Relaxed structures: Sn3O4

In Sn3O4, one Sn atom in 12 (3-fold site) was replaced by Fe or Te. All runs used one cell of 28 atoms, in which the atoms and the lattice relaxed.

Fe substituting for Sn (3-fold site) in Sn3O4 (P21/c), 1 in 12, spin-polarized, relaxed in r2SCAN+rVV10:
28
Lattice="0.4725 4.8223 -5.7473 0.4869 -4.8601 -5.7785 -8.026 0.0123 0.0281" pbc="T T T"
O 0.069 -0.985 -9.946
Sn -1.811 -0.028 -9.842
O -5.346 -1.633 -8.703
O -1.108 1.482 -8.619
Fe -5.223 -0.277 -7.461
O -6.56 1.055 -7.235
O -0.146 -1.449 -7.087
O -0.224 3.393 -7.057
Sn -2.044 -2.386 -6.97
Sn -2.066 2.383 -6.979
O -1.374 -3.946 -5.772
O -1.402 0.853 -5.76
Sn -7.53 -4.824 -5.748
O -5.643 -0.866 -5.681
Sn -7.541 -0.005 -5.718
O -5.682 3.959 -5.736
Sn -4.997 2.345 -4.641
Sn -4.977 -2.415 -4.501
O -6.845 -3.389 -4.412
O -6.881 1.437 -4.435
O -0.447 -0.987 -4.185
Sn -2.309 -0.005 -4.053
O -5.908 -1.486 -2.859
O -1.625 1.558 -2.874
Sn -7.766 2.42 -2.866
Sn -7.759 -2.395 -2.841
Sn -5.221 0.037 -1.646
O -7.092 1.001 -1.54

Fe substituting for Sn (3-fold site) in Sn3O4 (P21/c), 1 in 12, spin-polarized, relaxed in rVV10:
28
Lattice="0.4993 4.9545 -5.8595 0.5162 -4.9837 -5.8831 -8.188 0.0144 0.0543" pbc="T T T"
O 0.124 -1.002 -10.119
Sn -1.796 -0.028 -9.989
O -5.389 -1.701 -8.813
O -1.116 1.567 -8.787
Fe -5.383 -0.293 -7.615
O -6.66 1.096 -7.343
O -0.133 -1.478 -7.217
O -0.187 3.486 -7.188
Sn -2.052 -2.458 -7.067
Sn -2.069 2.461 -7.08
O -1.393 -4.095 -5.882
O -1.423 0.851 -5.878
Sn -7.659 -4.948 -5.823
O -5.731 -0.858 -5.79
Sn -7.68 0.003 -5.795
O -5.758 4.113 -5.808
Sn -5.094 2.416 -4.742
Sn -5.081 -2.475 -4.593
O -6.976 -3.473 -4.467
O -7.006 1.481 -4.49
O -0.442 -1.011 -4.264
Sn -2.332 0.003 -4.111
Sn -7.905 -2.451 -2.869
O -6.011 -1.542 -2.892
O -1.658 1.631 -2.938
Sn -7.913 2.485 -2.889
Sn -5.334 0.046 -1.681
O -7.234 1.037 -1.538

Te substituting for Sn (3-fold site) in Sn3O4 (P21/c), 1 in 12, relaxed in r2SCAN+rVV10:
28
Lattice="0.5246 4.8934 -5.7915 0.4998 -4.8017 -5.7162 -8.1029 -0.0196 0.0662" pbc="T T T"
O 0.11 -0.875 -9.909
Sn -1.776 0.068 -9.859
Sn 0.738 -2.346 -8.591
O -1.075 1.581 -8.64
O -5.412 -1.473 -8.459
Te -4.762 0.264 -7.728
O -6.573 0.964 -7.295
O -0.183 -1.385 -7.04
O -0.124 3.381 -7.039
Sn -2.071 -2.357 -6.935
Sn -1.979 2.439 -6.949
O -1.406 -3.961 -5.767
O -1.298 0.91 -5.759
O -5.699 4.032 -5.677
Sn -7.539 -0.032 -5.617
O -5.805 -0.917 -5.496
Sn -5.06 -2.467 -4.475
Sn -5.025 2.433 -4.545
O -7.005 -3.342 -4.408
O -6.903 1.535 -4.382
O -0.453 -0.904 -4.112
Sn -2.326 0.043 -4.117
Sn 0.249 -2.381 -2.886
O -1.641 1.591 -2.916
O -5.967 -1.608 -2.701
Sn -5.316 0.01 -1.602
O -7.207 0.933 -1.547
Sn -0.013 0 -0.005

Te substituting for Sn (3-fold site) in Sn3O4 (P21/c), 1 in 12, relaxed in rVV10:
28
Lattice="0.504 5.0176 -5.9206 0.4929 -4.921 -5.8403 -8.2364 -0.0085 0.0365" pbc="T T T"
O 0.104 -0.874 -10.094
Sn -1.824 0.052 -10.018
Sn 0.723 -2.408 -8.775
O -1.164 1.672 -8.843
O -5.482 -1.556 -8.659
Te -4.896 0.285 -8.015
O -6.735 0.976 -7.519
O -0.188 -1.443 -7.168
O -0.142 3.451 -7.176
Sn -2.041 2.498 -7.062
Sn -2.12 -2.424 -7.034
O -1.482 -4.128 -5.894
O -1.355 0.894 -5.896
Sn -7.676 -0.024 -5.77
O -5.8 4.189 -5.825
O -5.863 -0.826 -5.605
Sn -5.175 -2.498 -4.654
Sn -5.143 2.497 -4.729
O -7.17 -3.362 -4.585
O -7.055 1.603 -4.525
O -0.464 -0.907 -4.182
Sn -2.372 0.054 -4.177
Sn 0.235 -2.437 -2.952
O -1.708 1.679 -2.984
O -6.052 -1.696 -2.773
Sn -5.417 0.007 -1.707
O -7.342 0.953 -1.63
Sn -0.015 0 -0.005
